Relaxed surfaces of AsIrZr (P63mc)

Miller indices refer to the conventional cell with roughly a = 4.3 Å, c = 28.1 Å. A slab's termination, or an adsorbate's site, needn't be the most stable one. Unless it was free, the lattice is the bulk crystal's, which may come from another functional.

A (0001) slab (8 As, 8 Ir and 8 Zr atoms), relaxed in RPBE with the first 18 atoms held:
24
Lattice="4.3581 0 0 -2.179 3.7742 0 0 0 41.7825" pbc="T T F"
As 0 2.516 11.014
Ir 0 0 11.924
Zr 2.179 1.258 12.825
As 0 0 14.609
Ir 2.179 1.258 15.496
Zr 0 2.516 16.406
As 2.179 1.258 18.211
Ir 0 2.516 19.065
Zr 0 0 20.079
As 0 2.516 21.703
Ir 2.179 1.258 22.56
Zr 0 0 23.446
As 2.179 1.258 25.217
Ir 0 0 26.127
Zr 0 2.516 27.028
As 0 0 28.812
Ir 0 2.516 29.699
Zr 2.179 1.258 30.609
As 2.179 1.258 7.699
Ir 0 2.516 8.371
Zr 0 0 9.228
As 0 2.516 32.42
Ir 2.179 1.258 33.299
Zr 0 0 34.135

A (0001) slab with N added as an adsorbate (24 As, 24 Ir, 1 N and 24 Zr atoms), relaxed in RPBE with the first 63 atoms held:
73
Lattice="0 7.5484 0 -6.5371 3.7742 0 0 0 41.7825" pbc="T T F"
As -2.179 1.258 6.449
As -4.358 5.032 6.449
As 0 5.032 6.449
Ir -4.358 2.516 7.121
Ir 0 2.516 7.121
Ir -2.179 6.29 7.121
Zr 0 0 7.978
Zr -2.179 3.774 7.978
Zr -4.358 7.548 7.978
As -4.358 2.516 9.764
As 0 2.516 9.764
As -2.179 6.29 9.764
Ir 0 0 10.674
Ir -2.179 3.774 10.674
Ir -4.358 7.548 10.674
Zr -2.179 1.258 11.575
Zr -4.358 5.032 11.575
Zr 0 5.032 11.575
As 0 0 13.359
As -2.179 3.774 13.359
As -4.358 7.548 13.359
Ir -2.179 1.258 14.246
Ir -4.358 5.032 14.246
Ir 0 5.032 14.246
Zr -4.358 2.516 15.156
Zr 0 2.516 15.156
Zr -2.179 6.29 15.156
As -2.179 1.258 16.961
As -4.358 5.032 16.961
As 0 5.032 16.961
Ir -4.358 2.516 17.815
Ir 0 2.516 17.815
Ir -2.179 6.29 17.815
Zr 0 0 18.829
Zr -2.179 3.774 18.829
Zr -4.358 7.548 18.829
As -4.358 2.516 20.453
As 0 2.516 20.453
As -2.179 6.29 20.453
Ir -2.179 1.258 21.31
Ir -4.358 5.032 21.31
Ir 0 5.032 21.31
Zr 0 0 22.196
Zr -2.179 3.774 22.196
Zr -4.358 7.548 22.196
As -2.179 1.258 23.967
As -4.358 5.032 23.967
As 0 5.032 23.967
Ir 0 0 24.877
Ir -2.179 3.774 24.877
Ir -4.358 7.548 24.877
Zr -4.358 2.516 25.778
Zr 0 2.516 25.778
Zr -2.179 6.29 25.778
As 0 0 27.562
As -2.179 3.774 27.562
As -4.358 7.548 27.562
Ir -4.358 2.516 28.449
Ir 0 2.516 28.449
Ir -2.179 6.29 28.449
Zr -2.179 1.258 29.359
Zr -4.358 5.032 29.359
Zr 0 5.032 29.359
As -4.397 2.539 31.095
As -6.524 6.323 31.226
As -2.201 6.263 31.226
Ir -2.026 1.17 31.977
Ir -4.366 5.012 32.036
Ir -6.524 8.824 32.036
Zr -6.482 3.742 32.923
Zr -2.362 3.586 33.098
Zr -4.287 7.801 33.098
N -3.05 1.761 33.839

A (0001) slab with N added as an adsorbate (24 As, 24 Ir, 1 N and 24 Zr atoms), relaxed in RPBE with the first 63 atoms held:
73
Lattice="0 7.5484 0 -6.5371 3.7742 0 0 0 41.7825" pbc="T T F"
As -2.179 1.258 6.449
As -4.358 5.032 6.449
As 0 5.032 6.449
Ir -4.358 2.516 7.121
Ir 0 2.516 7.121
Ir -2.179 6.29 7.121
Zr 0 0 7.978
Zr -2.179 3.774 7.978
Zr -4.358 7.548 7.978
As -4.358 2.516 9.764
As 0 2.516 9.764
As -2.179 6.29 9.764
Ir 0 0 10.674
Ir -2.179 3.774 10.674
Ir -4.358 7.548 10.674
Zr -2.179 1.258 11.575
Zr -4.358 5.032 11.575
Zr 0 5.032 11.575
As 0 0 13.359
As -2.179 3.774 13.359
As -4.358 7.548 13.359
Ir -2.179 1.258 14.246
Ir -4.358 5.032 14.246
Ir 0 5.032 14.246
Zr -4.358 2.516 15.156
Zr 0 2.516 15.156
Zr -2.179 6.29 15.156
As -2.179 1.258 16.961
As -4.358 5.032 16.961
As 0 5.032 16.961
Ir -4.358 2.516 17.815
Ir 0 2.516 17.815
Ir -2.179 6.29 17.815
Zr 0 0 18.829
Zr -2.179 3.774 18.829
Zr -4.358 7.548 18.829
As -4.358 2.516 20.453
As 0 2.516 20.453
As -2.179 6.29 20.453
Ir -2.179 1.258 21.31
Ir -4.358 5.032 21.31
Ir 0 5.032 21.31
Zr 0 0 22.196
Zr -2.179 3.774 22.196
Zr -4.358 7.548 22.196
As -2.179 1.258 23.967
As -4.358 5.032 23.967
As 0 5.032 23.967
Ir 0 0 24.877
Ir -2.179 3.774 24.877
Ir -4.358 7.548 24.877
Zr -4.358 2.516 25.778
Zr 0 2.516 25.778
Zr -2.179 6.29 25.778
As 0 0 27.562
As -2.179 3.774 27.562
As -4.358 7.548 27.562
Ir -4.358 2.516 28.449
Ir 0 2.516 28.449
Ir -2.179 6.29 28.449
Zr -2.179 1.258 29.359
Zr -4.358 5.032 29.359
Zr 0 5.032 29.359
As -4.358 2.516 30.999
As -6.535 6.288 31.39
As -2.176 6.289 31.39
Ir -2.124 1.227 31.988
Ir -0.046 4.999 31.984
Ir -4.352 5.089 31.984
Zr -6.021 3.476 33.192
Zr -2.688 3.474 33.196
Zr -4.353 8.139 33.196
N -4.356 2.515 34.103

A (0001) slab (24 As, 24 Ir and 24 Zr atoms), relaxed in RPBE with the first 63 atoms held:
72
Lattice="0 7.5484 0 -6.5371 3.7742 0 0 0 41.7825" pbc="T T F"
As -2.179 1.258 6.449
As -4.358 5.032 6.449
As 0 5.032 6.449
Ir -4.358 2.516 7.121
Ir 0 2.516 7.121
Ir -2.179 6.29 7.121
Zr 0 0 7.978
Zr -2.179 3.774 7.978
Zr -4.358 7.548 7.978
As -4.358 2.516 9.764
As 0 2.516 9.764
As -2.179 6.29 9.764
Ir 0 0 10.674
Ir -2.179 3.774 10.674
Ir -4.358 7.548 10.674
Zr -2.179 1.258 11.575
Zr -4.358 5.032 11.575
Zr 0 5.032 11.575
As 0 0 13.359
As -2.179 3.774 13.359
As -4.358 7.548 13.359
Ir -2.179 1.258 14.246
Ir -4.358 5.032 14.246
Ir 0 5.032 14.246
Zr -4.358 2.516 15.156
Zr 0 2.516 15.156
Zr -2.179 6.29 15.156
As -2.179 1.258 16.961
As -4.358 5.032 16.961
As 0 5.032 16.961
Ir -4.358 2.516 17.815
Ir 0 2.516 17.815
Ir -2.179 6.29 17.815
Zr 0 0 18.829
Zr -2.179 3.774 18.829
Zr -4.358 7.548 18.829
As -4.358 2.516 20.453
As 0 2.516 20.453
As -2.179 6.29 20.453
Ir -2.179 1.258 21.31
Ir -4.358 5.032 21.31
Ir 0 5.032 21.31
Zr 0 0 22.196
Zr -2.179 3.774 22.196
Zr -4.358 7.548 22.196
As -2.179 1.258 23.967
As -4.358 5.032 23.967
As 0 5.032 23.967
Ir 0 0 24.877
Ir -2.179 3.774 24.877
Ir -4.358 7.548 24.877
Zr -4.358 2.516 25.778
Zr 0 2.516 25.778
Zr -2.179 6.29 25.778
As 0 0 27.562
As -2.179 3.774 27.562
As -4.358 7.548 27.562
Ir -4.358 2.516 28.449
Ir 0 2.516 28.449
Ir -2.179 6.29 28.449
Zr -2.179 1.258 29.359
Zr -4.358 5.032 29.359
Zr 0 5.032 29.359
As -4.358 2.516 31.175
As 0 2.516 31.175
As -2.179 6.29 31.175
Ir -2.179 1.258 32.052
Ir -4.358 5.032 32.052
Ir 0 5.032 32.052
Zr 0 0 32.891
Zr -2.179 3.774 32.891
Zr -4.358 7.548 32.891
